Relaxed structures from a DFT study of interstitial H in a stack of monoclinic HfO2(010) between W(110) electrodes with 5.6 more O per nm²

They can include metastable forms and reference structures, such as a clean host or a free molecule. Learned potentials proposed many of the starting structures, and made any amorphous part.

A periodic cell (HHf56O124W75), relaxed in r2SCAN:
256
Lattice="10.59 0 0 -1.6816 10.0883 0 -0.566 0.2273 30.3975" pbc="T T T"
W 2.52 0.908 0.042
W 5.674 6.881 0.009
W 10.466 0.096 0.136
W 2.668 3.527 0.066
W 0.259 5.518 0.09
W 3.064 8.84 0.072
W 6.402 0.479 2.144
W 9.105 1.151 2.219
W 3.962 2.493 2.229
W 6.658 3.164 2.161
W 9.357 3.831 2.21
W 1.455 4.503 2.249
W 4.189 5.184 2.2
W 6.891 5.856 2.164
W -1.008 6.539 2.204
W 1.693 7.185 2.249
W 4.448 7.882 2.153
W 7.154 8.546 2.18
W -0.724 9.221 2.248
W 1.993 9.879 2.202
W 1.219 1.83 2.266
W 5.168 1.483 4.394
W 7.87 2.15 4.437
W 2.706 3.498 4.438
W 5.43 4.167 4.414
W 8.137 4.847 4.448
W 2.967 6.188 4.417
W 5.675 6.854 4.423
W 8.384 7.53 4.446
W 3.226 8.886 4.417
W 5.928 9.544 4.429
W 10.316 0.134 4.465
W 2.431 0.807 4.451
W -0.026 2.832 4.457
W 0.24 5.51 4.49
W 0.499 8.201 4.457
W 3.918 2.473 6.618
W 6.648 3.167 6.649
W 4.187 5.15 6.638
W 2.039 9.884 6.626
W 6.388 0.448 6.679
W 9.104 1.145 6.711
W 1.211 1.815 6.655
W 9.35 3.833 6.739
W 1.457 4.494 6.672
W 6.915 5.84 6.658
W 1.757 7.2 6.68
W 4.444 7.848 6.672
W 7.161 8.542 6.691
W -0.739 9.193 6.71
W -0.997 6.507 6.76
W 2.422 0.768 8.824
W 5.148 1.536 8.816
W 5.325 4.174 8.774
W 5.614 6.888 8.779
W 0.633 8.252 8.761
W 5.862 9.59 8.833
W 10.347 0.158 8.884
W 7.749 2.136 8.912
W 2.667 3.372 8.901
W 2.93 6.061 8.851
W -0.008 2.854 8.956
W 8.057 4.795 8.993
W 0.38 5.501 8.955
W 8.234 7.489 9.003
W 3.189 8.833 8.992
O -0.467 7.157 10.111
O 4.924 8.3 10.199
O -0.771 4.487 10.294
O 4.706 5.697 10.386
O 8.17 8.958 10.479
O 7.814 0.744 10.583
O -0.262 1.513 10.631
O 7.791 3.373 10.633
O 1.822 5.865 10.654
O 7.652 6.222 10.695
O 2.06 8.489 10.744
O 2.421 0.655 10.827
O 5.106 0.868 10.752
O 3.066 3.325 10.905
Hf 6.541 2.055 11.638
Hf 1.436 2.202 11.645
Hf 5.934 7.127 11.713
Hf 0.714 7.235 11.815
Hf 7.641 10.175 12.021
Hf 8.402 4.816 12.073
Hf 3.162 4.957 12.069
Hf 2.235 10.09 12.156
O 6.015 8.903 12.646
O 6.635 3.877 12.723
O 1.414 3.957 12.715
O 0.622 8.912 12.866
O -0.713 6.228 12.955
O 4.603 6.306 13.011
O 0.109 1.274 13.121
O 7.989 1.327 13.143
O 5.365 1.275 13.218
O 1.965 6.346 13.229
O 7.214 6.273 13.218
O 2.715 1.357 13.256
O 9.342 3.817 13.527
O 3.296 8.864 13.468
O 8.513 8.922 13.47
O 4.023 3.896 13.593
Hf 4.955 9.942 14.203
Hf 0.492 4.912 14.256
Hf 5.77 4.913 14.285
Hf -0.384 10.004 14.268
Hf 9.321 2.128 14.678
Hf 4.027 2.167 14.741
Hf 3.21 7.203 14.726
Hf 8.483 7.224 14.652
O 0.503 3.138 15.242
O -0.395 8.247 15.303
O 4.976 8.225 15.3
O 5.787 3.201 15.367
O 7.91 0.743 15.677
O 2.617 0.754 15.716
O -0.888 5.799 15.714
O 1.758 5.82 15.694
O 7.065 5.789 15.721
O -0.045 0.74 15.787
O 5.278 0.739 15.792
O 4.411 5.815 15.797
O 7.582 8.231 16.139
O 2.28 8.288 16.11
O 3.106 3.204 16.191
O 8.468 3.18 16.158
Hf 1.382 2.141 16.822
Hf 6.714 2.127 16.849
Hf 0.535 7.198 16.818
Hf 5.849 7.153 16.842
Hf 8.48 4.922 17.277
Hf 2.307 9.978 17.279
Hf 7.597 9.954 17.279
Hf 3.067 4.892 17.412
O 1.221 3.944 17.72
O 6.808 3.855 17.945
O 5.853 8.909 17.908
O 0.527 8.977 17.874
O 5.455 1.23 18.306
O 0.122 1.268 18.298
O -0.737 6.329 18.273
O 4.56 6.287 18.329
O 1.852 6.532 18.295
O 2.771 1.307 18.372
O 8.082 1.257 18.373
O 7.218 6.316 18.366
O 4.294 3.71 18.563
O 9.371 3.894 18.778
O 3.208 8.92 18.764
O 8.496 8.924 18.765
H 2.575 4.748 19.311
Hf 0.61 4.936 19.413
Hf 5.823 4.899 19.4
Hf 4.968 9.95 19.43
Hf -0.331 9.985 19.415
Hf 4.095 2.141 19.845
Hf 3.188 7.153 19.839
Hf 9.37 2.169 19.851
Hf 8.525 7.175 19.85
O 0.556 3.176 20.469
O 5.818 3.194 20.543
O 4.954 8.219 20.512
O -0.339 8.253 20.503
O 2.648 0.737 20.878
O 7.94 0.742 20.902
O 7.098 5.803 20.884
O -0.005 0.766 20.999
O 5.302 0.758 20.984
O -0.841 5.808 20.963
O 4.45 5.778 20.957
O 1.755 5.89 20.952
O 3.159 3.198 21.298
O 8.461 3.188 21.349
O 2.317 8.268 21.346
O 7.625 8.239 21.364
Hf 1.435 2.125 22.001
Hf 6.73 2.133 22.024
Hf 0.563 7.216 22.008
Hf 5.883 7.196 21.995
Hf 3.159 4.942 22.403
Hf 8.467 4.945 22.432
Hf 2.346 9.979 22.447
Hf 7.619 9.974 22.466
O 1.433 3.875 23.058
O 6.743 3.869 23.119
O 5.879 8.923 23.137
O 0.594 8.935 23.151
O 0.141 1.246 23.549
O 2.796 1.295 23.493
O 5.453 1.274 23.53
O 1.959 6.339 23.526
O -0.708 6.351 23.487
O 4.608 6.351 23.478
O 8.084 1.263 23.573
O 7.257 6.332 23.557
O 4.098 3.905 23.86
O 9.371 3.873 23.881
O 3.253 8.928 23.951
O 8.499 8.919 24.004
Hf 0.532 4.936 24.529
Hf 5.836 4.961 24.551
Hf -0.337 9.924 24.595
Hf 4.966 9.941 24.636
Hf 4.006 2.194 24.991
Hf 3.272 7.164 25.027
Hf 9.303 2.171 25.052
Hf 8.54 7.176 25.103
O 0.42 3.222 25.637
O 5.651 3.326 25.758
O 4.96 8.248 25.82
O -0.373 8.275 25.849
O 2.554 0.794 25.964
O 1.88 5.76 25.967
O 7.837 0.785 26.107
O -0.777 5.782 26.074
O 4.514 5.81 26.133
O 7.162 5.777 26.056
O 5.193 0.907 26.3
O 2.974 3.227 26.356
O 8.23 3.262 26.37
O 2.278 8.314 26.405
O -0.17 0.868 26.49
O 7.509 8.273 26.58
Hf 0.774 7.02 27.137
Hf 6.593 2.34 27.227
Hf 5.968 6.99 27.206
Hf 1.256 2.343 27.265
Hf 2.051 10.013 27.432
Hf 7.382 9.973 27.639
Hf 3.488 4.733 27.676
Hf 8.857 4.78 27.695
O -0.506 3.169 28.292
O 2.434 6.359 28.417
O 2.323 1.048 28.458
O 1.925 3.791 28.5
O -0.234 5.949 28.495
O 7.506 1.049 28.64
O 4.803 3.051 28.577
O 7.668 6.337 28.645
O 1.028 8.577 28.63
O 7.309 3.708 28.712
O 5.064 5.777 28.692
O 5.821 8.423 28.754
O -1.813 9.037 29.013
O 3.4 10.237 29.035
W -0.521 2.994 30.268
W 7.86 7.677 30.337
W -0.109 8.478 30.331
W 5.423 9.821 30.284
W 4.614 1.767 30.353
W 7.458 2.353 30.372
W 4.832 4.389 30.352
W 7.593 5.045 30.37
W 2.393 6.422 30.393

A periodic cell (HHf56O124W75), relaxed in r2SCAN:
256
Lattice="10.59 0 0 -1.6816 10.0883 0 -0.566 0.2273 30.3975" pbc="T T T"
W 2.518 0.9 0.044
W 5.689 6.891 0.003
W 10.467 0.084 0.118
W 2.67 3.522 0.065
W 0.267 5.512 0.089
W 3.067 8.838 0.073
W 6.399 0.475 2.14
W 4.453 7.881 2.146
W 9.105 1.147 2.217
W 3.962 2.49 2.228
W 6.658 3.161 2.167
W 9.359 3.827 2.211
W 1.457 4.499 2.245
W 4.191 5.184 2.191
W 6.891 5.853 2.173
W -1.003 6.533 2.206
W 1.698 7.183 2.25
W 7.161 8.544 2.187
W -0.719 9.217 2.249
W 1.995 9.878 2.2
W 1.218 1.826 2.258
W 2.429 0.805 4.45
W 5.167 1.482 4.392
W 7.868 2.148 4.434
W 2.704 3.495 4.435
W 5.427 4.165 4.415
W 8.137 4.845 4.449
W 2.967 6.186 4.413
W 5.673 6.853 4.42
W 8.384 7.528 4.449
W 3.225 8.884 4.414
W 5.927 9.543 4.426
W 10.317 0.132 4.463
W -0.026 2.829 4.455
W 0.24 5.507 4.491
W 0.496 8.2 4.454
W 3.913 2.473 6.617
W 4.184 5.15 6.634
W 2.031 9.884 6.623
W 6.384 0.451 6.675
W 9.102 1.146 6.703
W 1.208 1.813 6.658
W 6.644 3.168 6.651
W 9.349 3.833 6.739
W 1.455 4.491 6.67
W 6.911 5.841 6.658
W 1.753 7.197 6.673
W 4.438 7.85 6.663
W 7.151 8.54 6.687
W -0.747 9.192 6.714
W -1 6.506 6.761
W 2.42 0.767 8.822
W 5.137 1.539 8.818
W 5.329 4.176 8.77
W 2.92 6.061 8.847
W 5.598 6.894 8.783
W 0.623 8.249 8.75
W 5.858 9.599 8.829
W 10.326 0.154 8.881
W 7.765 2.131 8.9
W 2.671 3.377 8.893
W 0.376 5.5 8.946
W -0.005 2.846 8.96
W 8.046 4.808 8.983
W 8.216 7.498 9.017
W 3.181 8.825 8.967
O -0.462 7.161 10.121
O 4.901 8.327 10.197
O -0.752 4.49 10.313
O 4.711 5.713 10.438
O 8.185 8.948 10.524
O 7.815 0.747 10.612
O 7.804 3.387 10.627
O -0.263 1.523 10.655
O 1.832 5.871 10.682
O 7.694 6.224 10.719
O 5.081 0.918 10.77
O 2.082 8.501 10.773
O 2.406 0.649 10.856
O 3.075 3.337 10.918
Hf 6.541 2.081 11.589
Hf 1.449 2.225 11.614
Hf 5.966 7.151 11.65
Hf 0.732 7.258 11.791
Hf 9.338 0.118 12.009
Hf 8.438 4.819 12.047
Hf 3.193 4.987 12.039
Hf 2.241 10.105 12.143
O 6.682 3.884 12.729
O 6.036 8.923 12.651
O 1.453 3.953 12.761
O 0.648 8.914 12.903
O -0.692 6.255 12.984
O 4.63 6.337 13.023
O 0.129 1.31 13.153
O 5.391 1.289 13.227
O 8.017 1.353 13.171
O 7.239 6.292 13.22
O 1.978 6.362 13.245
O 2.733 1.365 13.28
O 9.382 3.839 13.547
O 3.324 8.889 13.474
O 8.54 8.952 13.5
O 4.063 3.912 13.58
Hf 0.51 4.931 14.229
Hf 5.805 4.935 14.227
Hf 5.002 9.961 14.159
Hf -0.363 10.03 14.251
Hf 8.506 7.235 14.621
Hf 9.342 2.147 14.676
Hf 4.062 2.182 14.701
Hf 3.247 7.237 14.676
O 5.003 8.247 15.295
O -0.367 8.269 15.326
O 0.492 3.213 15.355
O 5.798 3.226 15.357
O 7.93 0.757 15.687
O -0.876 5.827 15.737
O 1.779 5.818 15.724
O 7.075 5.811 15.72
O -0.02 0.771 15.81
O 2.626 0.78 15.752
O 5.29 0.76 15.801
O 4.43 5.829 15.769
O 7.613 8.247 16.149
O 2.31 8.282 16.131
O 3.139 3.226 16.193
O 8.441 3.203 16.163
Hf 6.7 2.143 16.812
Hf 1.408 2.166 16.831
Hf 0.56 7.232 16.774
Hf 5.868 7.191 16.82
Hf 8.43 4.946 17.238
Hf 3.152 4.958 17.267
Hf 2.314 10.011 17.263
Hf 7.603 9.971 17.252
O 6.711 3.889 17.919
O 5.858 8.939 17.903
O 0.564 8.954 17.91
O 1.415 3.902 17.973
O 0.132 1.302 18.326
O 5.428 1.286 18.306
O 4.572 6.33 18.288
O -0.74 6.381 18.25
O 1.912 6.373 18.348
O 2.768 1.312 18.399
O 8.066 1.282 18.366
O 7.22 6.337 18.376
O 4.062 3.895 18.765
O 9.36 3.917 18.758
O 3.213 8.942 18.755
O 8.487 8.957 18.779
Hf 5.802 4.931 19.421
Hf 0.467 5.103 19.356
Hf -0.329 9.966 19.426
Hf 4.958 9.973 19.42
H 1.205 2.876 19.615
Hf 9.296 2.131 19.824
Hf 4.087 2.146 19.865
Hf 3.22 7.209 19.851
Hf 8.478 7.214 19.869
O 0.641 3.16 20.357
O 5.828 3.191 20.514
O -0.341 8.231 20.503
O 4.966 8.241 20.506
O 1.778 5.821 20.831
O 2.633 0.726 20.884
O 7.927 0.754 20.883
O -0.854 5.795 20.934
O 7.079 5.822 20.887
O -0.024 0.821 21.01
O 5.291 0.755 20.983
O 4.433 5.808 20.955
O 3.134 3.17 21.317
O 8.504 3.191 21.336
O 2.314 8.246 21.345
O 7.614 8.261 21.37
Hf 6.719 2.129 22.042
Hf 0.579 7.187 22.022
Hf 5.871 7.206 22.032
Hf 1.449 2.059 22.112
Hf 3.15 4.924 22.4
Hf 8.452 4.939 22.454
Hf 2.347 9.966 22.463
Hf 7.607 9.98 22.503
O 1.36 3.873 22.991
O 6.717 3.877 23.086
O 0.573 8.918 23.137
O 5.862 8.94 23.132
O 2.786 1.282 23.488
O 5.435 1.265 23.509
O -0.721 6.333 23.455
O 1.947 6.314 23.469
O 4.592 6.335 23.468
O 0.135 1.221 23.572
O 8.071 1.277 23.565
O 7.235 6.332 23.55
O 4.057 3.891 23.855
O 9.328 3.861 23.894
O 3.236 8.911 23.934
O 8.475 8.9 24.003
Hf 0.496 4.914 24.544
Hf 5.811 4.951 24.57
Hf -0.358 9.881 24.643
Hf 4.94 9.945 24.674
Hf 3.991 2.184 25.029
Hf 3.258 7.151 25.036
Hf 9.275 2.149 25.103
Hf 8.508 7.161 25.131
O 0.41 3.197 25.623
O 5.642 3.296 25.729
O -0.39 8.244 25.844
O 4.948 8.224 25.782
O 2.566 0.758 25.943
O 1.854 5.76 25.915
O 7.139 5.754 26.039
O 7.836 0.76 26.101
O -0.798 5.76 26.057
O 4.497 5.79 26.126
O 5.193 0.879 26.276
O 2.95 3.211 26.358
O 8.201 3.251 26.378
O 2.271 8.304 26.386
O -0.183 0.839 26.484
O 7.508 8.245 26.576
Hf 0.78 6.995 27.154
Hf 5.957 6.981 27.223
Hf 1.213 2.332 27.308
Hf 6.563 2.343 27.268
Hf 2.043 9.994 27.454
Hf 3.495 4.703 27.707
Hf 8.837 4.771 27.717
Hf 7.354 9.941 27.692
O -0.525 3.163 28.279
O 2.313 1.039 28.434
O 2.433 6.346 28.392
O 4.805 3.04 28.527
O 1.907 3.795 28.494
O -0.241 5.927 28.483
O 7.49 1.056 28.633
O 7.649 6.341 28.64
O 1.011 8.563 28.597
O 7.292 3.713 28.709
O 5.06 5.777 28.69
O 5.749 8.47 28.656
O -1.808 9.007 29.018
O 3.389 10.245 29.028
W -0.529 2.983 30.276
W -0.094 8.471 30.338
W 5.444 9.803 30.277
W 4.611 1.774 30.356
W 7.443 2.351 30.387
W 4.836 4.391 30.358
W 7.588 5.04 30.38
W 2.388 6.42 30.394
W 7.867 7.668 30.372

A periodic cell (HHf56O124W75), relaxed in r2SCAN:
256
Lattice="10.59 0 0 -1.6816 10.0883 0 -0.566 0.2273 30.3975" pbc="T T T"
W 2.519 0.905 0.041
W 2.958 6.194 -0.001
W 5.668 6.875 0.017
W 10.469 0.101 0.138
W 2.667 3.525 0.065
W 0.25 5.518 0.09
W 3.067 8.838 0.074
W 6.4 0.478 2.147
W 9.102 1.151 2.218
W 3.96 2.492 2.228
W 6.656 3.163 2.159
W 9.353 3.83 2.209
W 1.451 4.502 2.248
W 4.185 5.182 2.201
W 6.889 5.856 2.161
W -1.012 6.54 2.204
W 1.689 7.184 2.247
W 4.445 7.881 2.156
W 7.151 8.546 2.177
W -0.727 9.218 2.246
W 1.991 9.877 2.2
W 1.216 1.829 2.266
W 2.428 0.806 4.45
W 5.165 1.482 4.393
W 7.867 2.149 4.436
W 2.703 3.497 4.438
W 5.427 4.166 4.413
W 8.134 4.845 4.448
W 2.963 6.186 4.417
W 5.672 6.853 4.423
W 8.38 7.529 4.445
W 3.222 8.884 4.417
W 5.925 9.543 4.429
W 10.313 0.133 4.464
W -0.029 2.831 4.455
W 0.236 5.51 4.488
W 0.496 8.201 4.456
W 3.915 2.471 6.618
W 6.645 3.165 6.649
W 4.185 5.149 6.637
W 2.035 9.883 6.625
W 6.385 0.447 6.679
W 9.101 1.144 6.711
W 1.208 1.814 6.654
W 9.347 3.833 6.739
W 1.454 4.492 6.672
W 6.912 5.838 6.657
W 1.754 7.198 6.679
W 4.441 7.847 6.671
W 7.159 8.541 6.69
W -0.742 9.192 6.709
W -1 6.506 6.76
W 2.419 0.767 8.824
W 5.144 1.534 8.816
W 5.323 4.174 8.771
W 5.611 6.888 8.779
W 0.63 8.25 8.76
W 5.858 9.591 8.832
W 10.345 0.156 8.884
W 7.747 2.136 8.911
W 2.664 3.37 8.899
W 2.929 6.059 8.853
W -0.01 2.851 8.956
W 8.054 4.794 8.993
W 0.378 5.5 8.954
W 8.231 7.489 9.003
W 3.187 8.828 8.986
O -0.468 7.155 10.112
O 4.92 8.301 10.198
O -0.772 4.485 10.294
O 4.704 5.694 10.383
O 8.172 8.957 10.48
O 7.812 0.743 10.582
O -0.264 1.513 10.632
O 7.789 3.373 10.633
O 1.822 5.865 10.655
O 7.651 6.22 10.694
O 2.059 8.491 10.742
O 2.419 0.654 10.827
O 5.102 0.88 10.758
O 3.064 3.325 10.904
Hf 6.543 2.055 11.642
Hf 1.435 2.201 11.645
Hf 5.933 7.127 11.711
Hf 0.714 7.235 11.815
Hf 7.64 10.174 12.021
Hf 8.402 4.817 12.072
Hf 3.161 4.956 12.069
Hf 2.234 10.09 12.156
O 6.015 8.902 12.646
O 6.635 3.877 12.723
O 1.414 3.956 12.717
O 0.622 8.913 12.865
O -0.713 6.228 12.954
O 4.603 6.305 13.01
O 0.109 1.273 13.121
O 7.99 1.326 13.143
O 5.366 1.275 13.222
O 1.964 6.347 13.23
O 7.214 6.274 13.218
O 2.716 1.357 13.257
O 9.342 3.817 13.527
O 3.296 8.864 13.467
O 8.513 8.922 13.471
O 4.023 3.896 13.594
Hf 4.955 9.941 14.204
Hf 0.492 4.912 14.256
Hf 5.769 4.913 14.286
Hf -0.383 10.004 14.268
Hf 9.322 2.128 14.679
Hf 4.028 2.167 14.742
Hf 3.209 7.203 14.726
Hf 8.483 7.224 14.652
O 0.502 3.139 15.244
O -0.395 8.246 15.302
O 4.976 8.225 15.301
O 5.787 3.201 15.368
O 7.91 0.743 15.677
O 2.617 0.754 15.717
O -0.888 5.799 15.715
O 1.758 5.82 15.695
O 7.065 5.789 15.721
O -0.044 0.74 15.788
O 5.278 0.739 15.794
O 4.411 5.815 15.797
O 7.582 8.231 16.139
O 2.279 8.288 16.109
O 3.106 3.204 16.191
O 8.468 3.18 16.159
Hf 1.383 2.141 16.822
Hf 6.714 2.127 16.849
Hf 0.535 7.198 16.818
Hf 5.849 7.153 16.841
Hf 8.48 4.922 17.277
Hf 2.308 9.977 17.28
Hf 7.597 9.954 17.279
Hf 3.068 4.892 17.412
O 1.226 3.942 17.726
O 6.809 3.854 17.947
O 5.854 8.908 17.909
O 0.526 8.977 17.874
O 5.456 1.229 18.308
O 0.123 1.268 18.299
O -0.738 6.328 18.273
O 4.56 6.287 18.33
O 1.849 6.534 18.295
O 2.771 1.305 18.372
O 8.083 1.257 18.373
O 7.217 6.316 18.366
O 4.294 3.708 18.561
O 9.373 3.893 18.776
O 3.209 8.918 18.763
O 8.496 8.924 18.765
H 2.586 4.757 19.313
Hf 0.61 4.937 19.414
Hf 5.823 4.899 19.4
Hf 4.968 9.949 19.43
Hf -0.331 9.986 19.415
Hf 4.096 2.141 19.843
Hf 3.187 7.15 19.837
Hf 8.525 7.175 19.849
Hf 9.371 2.169 19.851
O 0.556 3.177 20.47
O 5.817 3.195 20.543
O 4.953 8.219 20.514
O -0.34 8.253 20.504
O 2.648 0.737 20.878
O 7.94 0.741 20.902
O 7.098 5.804 20.884
O -0.005 0.767 20.999
O 5.302 0.758 20.985
O -0.841 5.809 20.962
O 4.45 5.777 20.958
O 1.755 5.889 20.954
O 3.157 3.2 21.294
O 8.46 3.188 21.347
O 2.316 8.268 21.345
O 7.623 8.239 21.364
Hf 1.436 2.124 22
Hf 6.73 2.132 22.023
Hf 0.563 7.217 22.007
Hf 5.882 7.196 21.995
Hf 3.159 4.942 22.404
Hf 8.467 4.946 22.43
Hf 2.347 9.978 22.446
Hf 7.619 9.974 22.465
O 1.434 3.874 23.059
O 6.745 3.868 23.119
O 5.881 8.92 23.142
O 0.595 8.935 23.153
O 0.142 1.246 23.549
O 2.798 1.296 23.492
O 5.455 1.272 23.531
O 1.96 6.339 23.527
O -0.708 6.351 23.487
O 4.607 6.351 23.479
O 8.085 1.263 23.571
O 7.256 6.331 23.557
O 4.101 3.903 23.857
O 9.372 3.873 23.879
O 3.256 8.926 23.952
O 8.501 8.918 24.002
Hf 0.532 4.937 24.527
Hf 5.836 4.959 24.549
Hf -0.337 9.925 24.595
Hf 4.967 9.941 24.637
Hf 4.008 2.193 24.991
Hf 9.304 2.172 25.048
Hf 3.272 7.163 25.029
Hf 8.54 7.177 25.102
O 0.419 3.224 25.636
O 5.652 3.326 25.759
O -0.374 8.275 25.849
O 4.956 8.253 25.835
O 2.556 0.794 25.964
O 1.88 5.76 25.966
O 7.84 0.786 26.104
O -0.778 5.782 26.073
O 4.515 5.81 26.131
O 7.16 5.779 26.053
O 5.194 0.907 26.301
O 2.975 3.23 26.353
O 8.23 3.262 26.368
O 2.275 8.316 26.404
O -0.166 0.868 26.485
O 7.507 8.274 26.577
Hf 0.773 7.02 27.137
Hf 6.594 2.339 27.227
Hf 5.972 6.986 27.204
Hf 1.261 2.344 27.261
Hf 2.052 10.012 27.434
Hf 7.39 9.977 27.635
Hf 3.487 4.738 27.676
Hf 8.863 4.774 27.695
O -0.502 3.165 28.291
O 2.43 6.359 28.416
O 2.322 1.047 28.456
O 1.927 3.789 28.498
O -0.233 5.949 28.495
O 7.511 1.042 28.636
O 4.803 3.047 28.578
O 7.676 6.331 28.636
O 1.026 8.576 28.63
O 7.309 3.706 28.71
O 5.065 5.776 28.689
O 5.875 8.403 28.792
O -1.813 9.041 29.007
O 3.407 10.231 29.034
W -0.52 2.994 30.268
W 7.85 7.678 30.314
W -0.115 8.477 30.328
W 5.412 9.825 30.289
W 4.617 1.765 30.352
W 7.457 2.35 30.372
W 4.829 4.387 30.35
W 7.593 5.045 30.365
